Relaxed point defects in Y2SiO5 (C2/c)

Each is one defect in a periodic cell, named by the atoms that it adds and removes. Nearby atoms may have rearranged, and its site needn't be the most stable one. Unless it was free, the lattice is the bulk crystal's, which may come from another functional.

One interstitial P atom (O60PSi12Y24, charge +1), loosely relaxed in r2SCAN:
97
Lattice="-5.5571 0 8.8217 -7.2155 10.1085 -0.0011 -7.2155 -10.1085 -0.0011" pbc="T T T"
Y -8.323 -7.861 0.322
Y -7.849 -1.713 0.292
Y -7.983 4.91 0.295
O -3.17 -2.87 0.518
O -10.53 0.513 0.553
O -3.132 3.784 0.577
O -8.022 -3.972 0.833
O -8.096 2.725 0.945
O -7.72 8.771 0.976
O -6.631 0.016 1.232
O -6.503 6.297 1.195
O -6.788 -6.511 1.358
Y -10.117 -4.141 1.444
O -5.192 -4.274 1.522
O -9.829 -1.883 1.54
O -12.376 -1.133 1.532
Y -2.889 -0.788 1.464
Y -10.238 2.566 1.482
O -5.325 2.557 1.576
O -9.921 4.83 1.603
Si -10.854 -0.608 1.686
O -2.852 1.458 1.678
Si -10.844 6.193 1.679
Si -3.759 2.819 1.778
O -7.178 -1.967 2.749
Si -6.239 -0.627 2.676
O -14.585 1.479 2.687
Si -13.596 2.786 2.72
O -4.657 -0.913 2.822
Si -6.218 6.012 2.773
O -11.855 -4.398 2.905
Y -7.006 -4.285 2.885
O -12.042 2.364 2.854
Y -14.105 -0.744 2.99
Y -7.099 2.514 3.011
O -7.242 4.765 3.061
O -10.425 6.799 3.132
O -10.486 -6.705 3.209
O -10.506 -0.007 3.157
O -9.117 -3.969 3.449
O -9.24 2.726 3.523
O -9.068 9.554 3.47
O -13.847 -2.846 3.734
O -6.78 0.398 3.832
O -14.05 3.756 3.94
Y -9.288 -8.428 4.135
Y -9.157 -1.675 4.071
Y -9.284 5.027 4.115
Y -10.629 -4.967 4.726
Y -10.79 1.717 4.728
Y -10.613 8.501 4.67
O -6.056 -3.906 4.852
O -13.243 -0.409 5.015
O -6.065 2.838 5.018
O -10.727 -2.661 5.279
O -10.833 4.029 5.342
O -10.875 -9.424 5.4
O -9.46 0.055 5.637
O -9.418 6.788 5.619
O -9.518 -6.748 5.699
O -5.379 -1.52 5.696
O -12.693 -4.771 5.811
Y -12.866 -2.525 5.804
Y -5.841 0.717 5.815
O -7.923 -2.352 5.936
Y -12.975 4.232 5.89
Si -6.361 -2.787 5.998
O -15.31 0.976 6.028
O -12.774 1.958 6.027
O -8.036 4.399 5.981
Si -13.673 -6.075 6.053
Si -13.733 0.638 6.17
Si -9.115 -6.122 7.142
Si -16.201 -2.731 7.062
Si -9.093 0.717 7.079
O -7.621 1.401 7.106
O -10 -4.739 7.189
O -17.159 -1.388 7.199
O -10.175 1.941 7.227
Y -9.709 -2.452 7.327
O -14.64 -2.442 7.255
O -14.759 4.292 7.309
Y -17.105 0.883 7.396
Y -9.84 4.176 7.364
O -13.098 6.592 7.396
O -13.223 -6.494 7.569
O -13.326 0.042 7.625
O -11.859 -2.676 7.86
O -11.949 3.976 7.931
O -12.245 -9.353 8.237
O -16.815 -3.733 8.236
O -9.391 -0.386 8.237
O -16.864 2.97 8.305
Y -11.943 -4.896 8.487
P -6.312 -0.35 8.5
Y -12.089 1.745 8.535
Y -11.599 7.803 8.564

One interstitial P atom (O60PSi12Y24, charge +3), loosely relaxed in r2SCAN:
97
Lattice="-5.5571 0 8.8217 -7.2155 10.1085 -0.0011 -7.2155 -10.1085 -0.0011" pbc="T T T"
Y -7.861 -1.766 0.256
Y -7.957 4.933 0.335
O -3.116 -2.843 0.532
O -10.561 0.538 0.55
O -8.034 9.375 0.521
O -3.35 3.892 0.659
Y -8.467 -7.091 0.774
O -8.128 -4.317 0.828
O -8.102 2.663 0.934
O -6.563 -0.103 1.142
O -6.68 6.629 1.23
O -6.538 -6.443 1.484
O -5.213 -4.142 1.477
Y -10.244 -4.048 1.469
O -9.862 -1.858 1.492
O -12.444 -1.063 1.47
Y -3.053 -0.786 1.496
Y -10.258 2.584 1.461
O -2.861 1.505 1.573
O -5.401 2.425 1.644
O -9.965 4.832 1.582
Si -10.894 -0.587 1.676
Si -10.848 6.215 1.667
Si -3.869 2.794 1.802
Si -6.299 -0.679 2.63
O -7.222 -2.033 2.681
O -14.572 1.522 2.71
Si -6.307 6.104 2.738
Si -13.496 2.754 2.826
O -11.955 -4.37 2.895
Y -7.002 -4.321 2.89
Y -14.146 -0.769 2.938
O -7.301 4.804 2.889
O -4.728 -0.904 2.961
O -11.974 2.29 2.952
Y -7.166 2.536 3.011
O -10.435 6.8 3.134
O -10.495 -6.748 3.207
O -10.519 -0.054 3.17
O -9.142 -3.977 3.444
O -9.074 9.507 3.383
O -9.254 2.764 3.507
O -6.914 0.354 3.745
O -13.943 -2.849 3.804
O -14.042 3.717 4.013
Y -9.219 -8.427 4.127
Y -9.156 -1.694 4.068
Y -9.309 5.022 4.107
Y -10.637 -4.976 4.722
Y -10.697 1.703 4.749
Y -10.565 8.441 4.695
O -6.029 -3.92 4.868
O -13.245 -0.432 4.936
O -6.104 2.787 5.055
O -10.771 -9.479 5.296
O -10.738 -2.667 5.291
O -10.83 4.007 5.365
Y -5.679 0.654 5.559
O -9.502 -6.768 5.688
O -9.33 0.067 5.656
O -9.452 6.711 5.667
Y -12.88 -2.545 5.804
O -12.649 -4.845 5.915
O -7.911 -2.357 5.939
O -5.327 -1.582 5.932
Y -12.959 4.193 5.93
Si -6.372 -2.846 6.032
O -15.218 1.013 5.981
O -8.027 4.376 5.968
Si -13.681 -6.116 6.097
Si -13.658 0.599 6.133
O -12.638 1.89 6.089
Si -9.084 -6.144 7.131
Si -16.218 -2.757 7.09
O -17.108 -1.371 7.14
Si -8.992 0.588 7.145
O -9.946 -4.746 7.159
O -14.646 -2.532 7.273
Y -9.703 -2.508 7.323
O -7.286 0.64 7.315
Y -16.984 0.887 7.329
O -9.795 1.984 7.327
O -14.73 4.229 7.347
Y -9.851 4.25 7.353
O -13.152 6.556 7.452
O -13.315 -6.592 7.632
O -13.301 -0.054 7.577
O -12.065 -9.704 7.792
O -11.874 -2.761 7.877
O -11.922 3.94 7.985
O -16.925 -3.673 8.271
O -9.474 -0.454 8.271
O -16.906 2.973 8.282
Y -11.861 -4.924 8.439
Y -11.712 8.022 8.413
Y -12.072 1.703 8.536
P -6.174 0.633 8.594

One interstitial P atom (O60PSi12Y24, charge +5), loosely relaxed in r2SCAN:
97
Lattice="-5.5571 0 8.8217 -7.2155 10.1085 -0.0011 -7.2155 -10.1085 -0.0011" pbc="T T T"
Y -7.949 -1.775 0.337
Y -7.976 5 0.297
O -3.052 3.705 0.542
Y -8.12 -8.403 0.609
O -3.228 -2.902 0.562
O -10.519 0.479 0.709
O -8.057 -3.996 0.866
O -8.096 2.7 0.881
O -6.526 -0.142 1.004
O -8.094 9.565 0.993
O -6.791 6.751 1.233
O -6.709 -6.717 1.256
O -5.293 2.455 1.394
O -5.275 -4.297 1.515
Y -10.18 -4.226 1.453
Y -3.039 -0.859 1.525
Y -10.199 2.55 1.522
O -10.002 4.752 1.48
O -10.012 -1.924 1.591
O -12.571 -0.971 1.645
Si -3.747 2.771 1.688
Si -10.906 6.1 1.656
Si -11.004 -0.629 1.833
O -2.843 1.391 1.761
Si -6.316 -0.63 2.536
O -7.307 -1.929 2.682
Si -6.346 6.198 2.702
O -11.989 -4.244 2.836
Y -7.026 2.62 2.824
Si -13.521 2.816 2.753
O -7.285 4.846 2.834
O -14.607 1.558 2.892
O -11.982 2.347 2.891
Y -7.018 -4.163 2.975
O -4.801 -0.992 2.958
O -10.66 -6.674 3.137
Y -14.369 -0.757 3.078
O -10.477 6.637 3.139
O -10.568 -0.064 3.296
O -9.149 -3.946 3.459
O -6.931 0.482 3.546
O -9.174 2.745 3.466
O -9.38 9.506 3.745
O -14.036 -2.862 3.861
O -13.872 3.933 3.879
Y -9.414 -8.365 4.101
Y -9.245 -1.72 4.057
Y -9.232 4.971 4.118
Y -10.709 -4.892 4.622
Y -10.652 1.725 4.75
Y -10.909 8.14 4.693
O -5.816 -3.652 4.924
O -6.1 2.738 4.882
O -13.18 -0.435 4.995
O -10.815 -2.65 5.326
O -9.381 -6.507 5.412
O -10.755 3.984 5.353
O -8.907 0.219 5.62
Y -6.505 0.629 5.631
O -15.219 1.123 5.727
O -9.462 6.606 5.655
Y -12.945 -2.534 5.818
O -11.077 -8.772 5.929
O -12.67 -4.864 5.944
O -8.027 -2.445 5.898
Y -12.875 4.281 5.88
Si -13.529 -6.228 5.974
Si -13.659 0.738 5.992
O -12.641 1.985 5.987
Si -6.458 -2.732 6.117
O -5.586 -1.315 6.105
O -7.857 4.168 6.232
Si -9.102 -6.137 6.939
Si -16.402 -2.876 7.111
O -17.47 -1.595 7.168
Si -9.008 0.677 7.201
O -10.139 1.843 7.212
P -11.315 -8.117 7.275
O -12.477 -7.02 7.281
O -10.032 -4.855 7.3
O -14.954 -2.112 7.263
Y -9.784 -2.564 7.366
Y -16.028 0.057 7.448
O -14.791 4.071 7.367
Y -9.796 4.101 7.422
O -7.505 1.248 7.514
O -13.302 6.697 7.54
O -13.692 0.192 7.559
O -17.181 2.656 7.786
O -11.993 -2.723 7.863
O -11.957 4.02 7.92
O -9.397 -0.513 8.214
O -11.753 -9.178 8.256
O -16.72 -3.923 8.282
Y -12.135 1.742 8.439
Y -12.017 -4.916 8.561
Y -12.128 8.432 8.641

One interstitial P atom (O60PSi12Y24, charge -2, atomic moments summing to 0.6 μB), loosely relaxed in r2SCAN:
97
Lattice="-5.5571 0 8.8217 -7.2155 10.1085 -0.0011 -7.2155 -10.1085 -0.0011" pbc="T T T"
Y -7.964 -8.44 0.281
Y -7.969 5.066 0.26
Y -7.89 -1.682 0.396
O -3.298 -2.882 0.575
O -3.239 3.819 0.564
O -10.84 0.502 0.692
O -8 2.956 0.836
O -8.036 -3.998 0.925
O -8.1 9.502 0.884
O -5.982 -0.338 1.025
O -6.714 -6.749 1.231
O -6.74 6.687 1.216
Y -10.178 -4.193 1.429
O -12.663 -1.128 1.431
Y -3.014 -0.802 1.425
Y -10.108 2.574 1.422
O -9.928 4.843 1.509
O -5.25 -4.377 1.581
O -10.132 -1.977 1.583
O -2.749 1.448 1.581
O -5.282 2.438 1.576
Si -3.71 2.773 1.718
Si -10.904 6.135 1.717
Si -11.147 -0.682 1.78
P -8.577 0.394 2.165
Si -6.06 -0.688 2.623
Si -13.508 2.771 2.689
Si -6.311 6.137 2.691
O -11.963 -4.374 2.825
O -7.079 -1.981 2.824
O -14.471 1.446 2.824
O -11.936 2.438 2.831
O -7.288 4.845 2.897
Y -7.034 -4.196 2.978
O -4.55 -1.142 2.989
Y -14.227 -0.808 2.971
Y -7.106 2.576 2.987
O -10.504 -6.749 3.176
O -10.472 6.679 3.193
O -11.177 -0.308 3.371
O -9.173 -3.995 3.476
O -9.127 9.505 3.518
O -9.22 2.94 3.567
O -6.363 0.5 3.711
O -13.92 -2.881 3.832
O -13.977 3.818 3.844
Y -9.304 -1.664 3.993
Y -9.252 -8.439 4.125
Y -9.246 5.06 4.147
Y -10.714 1.709 4.622
Y -10.727 -4.966 4.694
Y -10.62 8.47 4.755
O -5.998 -3.863 4.978
O -6.057 2.912 5.002
O -13.468 -0.52 5.084
O -10.775 -9.45 5.343
O -10.839 -2.714 5.319
O -10.823 4.032 5.353
O -9.395 0.116 5.544
O -9.51 -6.666 5.615
O -9.388 6.798 5.671
O -8.039 -2.373 5.844
Y -5.702 0.829 5.803
Y -12.936 4.159 5.849
Y -12.968 -2.54 5.891
O -12.696 1.885 5.926
O -12.714 -4.798 5.97
O -5.488 -1.443 5.972
O -15.279 1.119 6.042
O -8.03 4.379 6.022
Si -13.685 -6.114 6.14
Si -6.485 -2.752 6.059
Si -13.739 0.639 6.172
Si -9.025 0.646 7.042
Si -9.083 -6.116 7.086
O -10.056 -4.8 7.25
Si -16.282 -2.755 7.167
O -7.49 1.136 7.185
O -14.74 4.384 7.204
Y -9.792 -2.545 7.327
O -17.277 -1.445 7.261
O -10.084 1.877 7.295
O -14.726 -2.377 7.372
Y -17.068 0.83 7.424
Y -9.837 4.155 7.383
O -13.257 -6.663 7.612
O -13.385 6.803 7.557
O -13.348 0.092 7.658
O -11.994 -9.45 7.888
O -11.921 -2.726 7.898
O -11.948 4.037 7.876
O -9.287 -0.526 8.116
O -16.765 -3.866 8.25
O -16.712 2.912 8.226
Y -12.037 -4.97 8.531
Y -12.151 8.475 8.476
Y -12.074 1.697 8.623

One interstitial P atom (O60PSi12Y24, atomic moments summing to 0.6 μB), loosely relaxed in r2SCAN:
97
Lattice="-5.5571 0 8.8217 -7.2155 10.1085 -0.0011 -7.2155 -10.1085 -0.0011" pbc="T T T"
Y -8.259 -7.864 0.242
Y -7.859 -1.71 0.278
Y -8 4.908 0.288
O -3.228 -2.924 0.479
O -10.583 0.495 0.565
O -3.155 3.784 0.574
O -8.021 -3.942 0.858
O -8.088 2.733 0.955
O -7.918 8.481 1.076
O -6.652 0.002 1.218
O -6.445 6.175 1.194
O -6.816 -6.508 1.384
Y -2.85 -0.847 1.425
O -5.205 -4.31 1.543
Y -10.113 -4.16 1.454
O -9.826 -1.888 1.543
Y -10.233 2.536 1.494
O -12.376 -1.216 1.582
O -2.807 1.432 1.605
O -5.308 2.505 1.58
O -9.918 4.818 1.621
Si -10.875 -0.632 1.696
Si -10.861 6.172 1.675
Si -3.734 2.773 1.76
Si -6.236 -0.618 2.672
O -7.189 -1.954 2.773
O -4.659 -0.938 2.779
O -14.554 1.489 2.806
Si -13.596 2.806 2.753
Si -6.205 5.977 2.786
O -11.838 -4.423 2.923
Y -7.007 -4.267 2.902
O -12.031 2.408 2.866
Y -14.157 -0.764 2.95
Y -7.081 2.513 3.039
O -7.238 4.752 3.118
O -10.429 6.808 3.108
O -10.478 -6.749 3.199
O -10.508 -0.014 3.158
O -9.119 -3.983 3.457
O -9.227 2.705 3.531
O -9.088 9.55 3.461
O -13.834 -2.862 3.717
O -6.745 0.42 3.826
O -14.036 3.807 3.956
Y -9.281 -8.461 4.145
Y -9.16 -1.684 4.074
Y -9.308 5.03 4.099
Y -10.631 -4.99 4.729
Y -10.792 1.716 4.728
Y -10.654 8.528 4.656
O -6.005 -3.873 4.843
O -13.269 -0.412 4.992
O -6.093 2.874 5.075
O -10.862 -9.471 5.331
O -10.732 -2.668 5.269
O -10.833 4.024 5.344
O -9.47 0.035 5.641
O -9.432 6.817 5.586
O -9.54 -6.769 5.716
O -5.415 -1.488 5.749
O -12.708 -4.739 5.754
Y -12.868 -2.502 5.779
O -7.926 -2.375 5.945
Y -5.806 0.765 5.891
Y -12.963 4.252 5.885
O -8.086 4.448 5.931
Si -6.357 -2.785 6.002
O -15.314 0.993 6.027
O -12.775 1.963 6.002
Si -13.722 -6 6.053
Si -13.745 0.645 6.147
Si -16.204 -2.719 7.033
Si -9.107 -6.119 7.14
Si -9.099 0.697 7.087
O -7.645 1.383 7.135
O -10.023 -4.751 7.18
O -14.639 -2.445 7.233
O -17.165 -1.392 7.213
O -10.197 1.912 7.231
Y -9.725 -2.462 7.308
O -14.755 4.334 7.272
Y -17.184 0.919 7.395
Y -9.825 4.148 7.358
O -13.095 6.577 7.392
O -13.409 -6.284 7.62
O -13.322 0.043 7.603
O -12.107 -8.783 7.875
O -11.87 -2.68 7.854
O -11.946 3.968 7.928
O -16.784 -3.753 8.207
O -9.37 -0.418 8.233
O -16.785 2.995 8.337
Y -11.959 -4.881 8.503
Y -12.104 1.739 8.538
Y -11.575 7.721 8.597
P -5.911 -0.323 8.775

One interstitial P atom (O60PSi12Y24, charge +2, atomic moments summing to 0.6 μB), loosely relaxed in r2SCAN:
97
Lattice="-5.5571 0 8.8217 -7.2155 10.1085 -0.0011 -7.2155 -10.1085 -0.0011" pbc="T T T"
Y -8.351 -7.804 0.319
Y -7.854 -1.717 0.294
Y -7.985 4.931 0.292
O -3.189 -2.873 0.525
O -10.538 0.504 0.559
O -3.093 3.762 0.561
O -8.007 -3.981 0.85
O -8.097 2.735 0.928
O -7.78 8.834 0.951
O -6.626 0.019 1.232
O -6.518 6.345 1.211
O -6.771 -6.549 1.31
O -5.199 -4.29 1.532
Y -10.098 -4.157 1.459
O -9.854 -1.898 1.531
O -12.4 -1.123 1.532
Y -3.02 -0.823 1.521
Y -10.238 2.568 1.475
O -2.846 1.429 1.64
O -5.317 2.559 1.553
O -9.92 4.832 1.613
Si -10.866 -0.616 1.693
Si -10.854 6.184 1.685
Si -3.75 2.8 1.757
Si -6.285 -0.607 2.693
O -14.596 1.481 2.665
Si -13.59 2.781 2.699
O -7.209 -1.952 2.76
O -12.042 2.348 2.842
Si -6.219 6.025 2.783
O -11.858 -4.402 2.901
Y -6.994 -4.253 2.914
O -4.71 -0.903 2.902
Y -14.124 -0.747 3.009
Y -7.107 2.54 2.981
O -7.25 4.781 3.05
O -10.441 6.824 3.127
O -10.473 -6.719 3.183
O -10.513 -0.022 3.163
O -9.113 -3.975 3.458
O -9.239 2.728 3.512
O -9.098 9.538 3.466
O -13.842 -2.837 3.751
O -6.826 0.428 3.836
O -14.035 3.771 3.908
Y -9.28 -8.423 4.121
Y -9.168 -1.675 4.084
Y -9.29 5.026 4.105
Y -10.63 -4.974 4.726
Y -10.783 1.713 4.717
Y -10.631 8.492 4.715
O -6.008 -3.862 4.886
O -13.223 -0.396 4.996
O -6.05 2.877 4.982
O -10.721 -2.673 5.286
O -10.83 4.023 5.337
O -10.862 -9.412 5.412
O -9.419 6.77 5.621
O -9.498 -6.747 5.682
O -9.465 0.052 5.653
O -12.687 -4.755 5.828
Y -12.847 -2.51 5.811
O -5.383 -1.465 5.825
Y -5.823 0.794 5.756
O -7.918 -2.344 5.947
Y -12.971 4.23 5.874
Si -13.666 -6.057 6.041
Si -6.357 -2.764 6.041
O -15.289 0.974 6.001
O -12.76 1.963 6.033
O -8.03 4.397 5.983
Si -13.711 0.638 6.16
Si -9.104 -6.122 7.129
Si -16.171 -2.752 7.054
Si -9.095 0.712 7.092
O -7.601 1.366 7.134
O -10.001 -4.748 7.19
O -17.12 -1.4 7.186
O -10.158 1.948 7.241
O -14.616 -2.471 7.255
Y -9.707 -2.461 7.326
O -14.751 4.312 7.298
Y -17.029 0.868 7.373
Y -9.842 4.175 7.354
O -13.195 -6.531 7.542
O -13.105 6.648 7.458
O -13.322 0.033 7.614
O -11.851 -2.67 7.876
O -11.953 3.999 7.921
O -12.323 -9.57 8.177
O -16.802 -3.738 8.24
O -9.389 -0.39 8.255
O -16.842 2.95 8.282
Y -11.937 -4.886 8.482
P -6.39 -0.41 8.48
Y -12.09 1.754 8.524
Y -11.504 7.776 8.574

One interstitial P atom (O60PSi12Y24, charge +4, atomic moments summing to 0.7 μB), loosely relaxed in r2SCAN:
97
Lattice="-5.5571 0 8.8217 -7.2155 10.1085 -0.0011 -7.2155 -10.1085 -0.0011" pbc="T T T"
Y -7.867 -1.662 0.245
Y -7.952 4.95 0.324
O -0.889 -0.705 0.533
O -3.217 -2.791 0.598
O -10.543 0.539 0.564
O -3.404 3.914 0.604
Y -8.458 -6.953 0.796
O -8.161 -4.678 0.943
O -8.104 2.685 0.91
O -6.53 -0.06 1.153
O -6.353 -6.707 1.253
O -6.676 6.641 1.264
O -9.87 -1.878 1.436
Y -10.27 2.613 1.435
O -5.246 -4.221 1.512
Y -10.254 -4.068 1.5
O -12.453 -1.045 1.478
Y -3.148 -0.745 1.544
O -2.828 1.531 1.494
O -9.958 4.868 1.577
Si -10.886 -0.598 1.679
O -5.388 2.418 1.658
Si -10.89 6.214 1.704
Si -3.858 2.808 1.755
O -7.239 -2.015 2.638
Si -6.336 -0.65 2.645
O -14.565 1.488 2.684
Si -13.435 2.688 2.709
Si -6.31 6.09 2.763
O -11.955 -4.372 2.92
Y -7.005 -4.27 2.94
O -11.938 2.19 2.942
O -7.298 4.79 2.886
Y -14.149 -0.798 2.973
Y -7.183 2.536 2.988
O -10.411 -6.711 3.126
O -4.777 -0.837 3.066
O -10.502 -0.107 3.184
O -10.508 6.787 3.185
O -9.097 9.501 3.378
O -9.146 -3.911 3.471
O -9.262 2.779 3.476
O -13.965 -2.883 3.842
O -7 0.35 3.759
O -13.969 3.742 3.837
Y -9.194 -8.41 4.103
Y -9.158 -1.681 4.111
Y -9.299 5.023 4.094
Y -10.624 -4.962 4.721
Y -10.678 1.704 4.724
Y -10.555 8.433 4.731
O -6.076 -3.899 4.945
O -13.256 -0.482 4.965
O -6.085 2.773 5.023
O -10.742 -9.455 5.314
O -10.753 -2.662 5.34
O -10.833 4.011 5.327
Y -5.644 0.656 5.481
O -9.425 -6.712 5.619
O -9.324 0.094 5.672
O -9.444 6.691 5.703
Y -12.891 -2.596 5.834
O -12.629 -4.887 5.949
Y -12.963 4.153 5.86
O -7.921 -2.295 6.004
O -5.323 -1.556 6.004
O -15.199 1.029 5.954
O -12.624 1.88 6.041
O -8.016 4.353 5.951
Si -13.676 -6.154 6.089
Si -6.393 -2.813 6.11
Si -13.645 0.599 6.118
Si -9.033 -6.123 7.084
Si -16.209 -2.756 7.115
O -17.085 -1.362 7.138
O -9.929 -4.746 7.157
Si -9.06 0.616 7.162
O -14.638 -2.56 7.328
O -7.313 0.713 7.346
Y -16.923 0.891 7.329
O -9.836 2.013 7.337
O -14.688 4.275 7.305
Y -9.863 4.29 7.315
Y -9.733 -2.504 7.359
O -13.19 6.634 7.548
O -13.324 -6.68 7.612
O -13.308 -0.007 7.589
O -12.089 -9.611 7.821
O -11.913 -2.804 7.948
O -11.933 3.968 7.94
O -16.835 2.968 8.215
O -16.949 -3.649 8.296
O -9.491 -0.435 8.285
Y -11.818 -5.009 8.441
P -6.231 0.535 8.5
Y -12.066 1.753 8.524
Y -11.641 7.968 8.451

One interstitial Ni atom (NiO60Si12Y24, charge +2, atomic moments summing to 1.9 μB), relaxed in r2SCAN:
97
Lattice="-5.5571 0 8.8217 -7.2155 10.1085 -0.0011 -7.2155 -10.1085 -0.0011" pbc="T T T"
Y -7.929 -8.458 0.294
Y -7.888 -1.693 0.308
Y -8.18 5.051 0.265
O -3.148 -2.964 0.528
O -10.484 0.427 0.563
O -3.46 3.932 0.574
Ni -5.271 5.017 0.699
O -7.934 -3.988 0.912
O -8.081 2.786 0.884
O -8.022 9.464 0.936
O -6.638 6.517 1.147
O -6.705 -6.727 1.236
O -6.665 0.049 1.26
O -5.245 -4.308 1.515
Y -9.954 -4.163 1.487
O -12.478 -1.073 1.535
Y -2.94 -0.848 1.464
O -2.788 1.462 1.491
Y -10.216 2.487 1.457
O -9.901 -1.948 1.576
O -5.327 2.541 1.599
O -9.993 4.774 1.635
Si -10.921 -0.66 1.692
Si -3.728 2.775 1.723
Si -10.903 6.146 1.693
O -11.989 -4.464 2.665
Si -6.287 -0.58 2.721
Si -13.535 2.793 2.706
Si -6.345 6.118 2.73
O -7.26 -1.903 2.794
O -14.55 1.503 2.828
O -4.726 -0.96 2.888
O -11.996 2.327 2.853
O -7.336 4.833 2.91
Y -6.939 -4.149 2.982
Y -14.214 -0.724 2.988
Y -7.11 2.536 3.004
O -10.444 -6.741 3.145
O -10.498 6.758 3.148
O -10.549 -0.06 3.163
O -9.108 -4.014 3.51
O -9.23 2.673 3.503
O -9.146 9.47 3.52
O -13.884 -2.835 3.79
O -6.771 0.463 3.874
O -13.894 3.879 3.867
Y -9.291 -8.47 4.129
Y -9.25 -1.702 4.104
Y -9.338 4.995 4.051
Y -10.692 -5.025 4.7
Y -10.791 1.639 4.703
Y -10.701 8.451 4.737
O -5.936 2.9 4.938
O -5.95 -3.797 4.977
O -13.181 -0.388 5
O -10.812 -9.499 5.337
O -10.818 -2.745 5.273
O -10.823 3.943 5.312
O -9.507 -6.734 5.633
O -9.504 -0.002 5.67
O -9.533 6.649 5.719
O -7.974 4.333 5.816
O -12.677 -4.791 5.93
Y -12.936 -2.514 5.873
O -8.017 -2.381 5.919
Y -5.727 0.828 5.861
Y -12.919 4.243 5.87
O -5.48 -1.426 6.032
O -15.248 1.002 5.964
Si -13.626 -6.123 6.051
Si -6.458 -2.742 6.111
O -12.719 1.983 6.106
Si -13.687 0.648 6.154
Si -9.096 -6.158 7.095
Si -9.081 0.586 7.134
O -10.036 -4.814 7.216
Si -16.335 -2.828 7.168
Y -9.661 4.089 7.18
O -14.739 4.324 7.223
O -14.757 -2.506 7.33
Y -9.789 -2.546 7.342
O -17.269 -1.485 7.27
O -7.525 1.009 7.264
O -10.066 1.904 7.279
Y -17.023 0.797 7.379
O -13.324 -6.676 7.559
O -13.316 0.019 7.612
O -13.33 6.756 7.581
O -11.947 -9.466 7.928
O -11.924 -2.705 7.886
O -11.818 4.168 8.045
O -16.815 -3.907 8.336
O -9.49 -0.501 8.272
O -16.744 2.898 8.254
Y -12.008 -5.02 8.495
Y -12.074 1.745 8.549
Y -12.076 8.481 8.496

One interstitial Ni atom (NiO60Si12Y24, charge +4), loosely relaxed in r2SCAN:
97
Lattice="-5.5571 0 8.8217 -7.2155 10.1085 -0.0011 -7.2155 -10.1085 -0.0011" pbc="T T T"
Y -7.913 4.964 0.21
Y -8.098 -8.31 0.31
Y -7.874 -1.753 0.26
O -2.984 3.513 0.417
O -3.19 -2.882 0.545
O -10.536 0.534 0.573
O -8.073 2.73 0.835
O -7.879 -4.029 0.905
Ni -11.842 -2.698 0.905
O -6.456 6.852 1.021
O -8.136 9.596 1.001
O -6.72 -6.773 1.23
O -6.709 0.038 1.216
O -10.138 -2.013 1.372
O -5.268 2.468 1.438
Y -10.195 2.628 1.45
O -5.15 -4.401 1.501
Y -3.054 -0.827 1.498
Y -9.776 -4.673 1.563
O -9.823 4.839 1.569
O -12.416 -1.11 1.697
Si -10.853 -0.52 1.723
Si -3.71 2.723 1.668
Si -10.818 6.135 1.673
O -2.817 1.382 1.845
O -11.826 -3.875 2.419
O -7.112 4.868 2.61
Si -6.268 6.232 2.582
O -7.397 -1.875 2.729
Si -6.372 -0.586 2.677
Si -13.53 2.773 2.714
O -4.848 -1.106 2.848
O -11.984 2.283 2.845
O -14.577 1.518 2.925
Y -7.045 2.514 2.867
O -10.556 -6.476 2.994
Y -6.827 -4.089 2.968
Y -14.378 -0.725 3.045
O -10.346 -0.038 3.147
O -10.463 6.703 3.167
O -9.028 -4.036 3.523
O -9.154 2.776 3.478
O -9.25 9.409 3.577
O -13.97 -2.882 3.734
O -6.749 0.478 3.84
O -13.855 3.936 3.805
Y -9.357 -8.5 4.148
Y -9.25 4.993 4.098
Y -9.231 -1.747 4.158
Y -10.71 1.707 4.71
Y -10.883 8.378 4.66
Y -10.598 -4.959 4.792
O -13.245 -0.451 4.949
O -6.105 2.947 4.878
O -5.865 -3.728 4.962
O -10.819 -2.742 5.281
O -10.764 3.981 5.294
O -10.85 -9.57 5.411
O -9.502 -6.765 5.639
O -9.491 -0.043 5.668
O -12.664 -4.775 5.805
Y -12.944 -2.527 5.832
Y -5.784 0.936 5.843
Y -12.899 4.207 5.812
O -8.04 -2.428 5.918
O -9.75 6.802 5.915
Si -13.664 -6.056 6.025
O -15.306 0.925 5.981
O -12.75 1.93 5.997
O -8.008 4.509 5.95
Si -6.48 -2.756 6.105
O -5.569 -1.371 6.068
Si -13.721 0.602 6.103
Si -9.048 -6.137 7.084
O -9.99 -4.785 7.148
Si -9.102 0.586 7.115
O -10.092 1.898 7.171
O -14.697 4.304 7.217
Si -16.324 -2.855 7.308
O -14.786 -2.438 7.291
O -7.546 0.995 7.278
Y -9.782 4.076 7.341
Y -9.8 -2.511 7.374
Y -17.094 0.907 7.427
O -13.232 -6.671 7.476
O -13.308 -0.043 7.546
O -13.381 6.773 7.586
O -11.935 -2.751 7.864
O -11.898 4.029 7.865
O -12.024 -9.376 7.952
O -17.354 -1.727 8.038
O -9.538 -0.444 8.294
O -16.789 2.967 8.253
Y -12.092 1.702 8.447
Y -12.447 8.692 8.383
Y -11.922 -5.08 8.498
O -16.621 -3.982 8.547
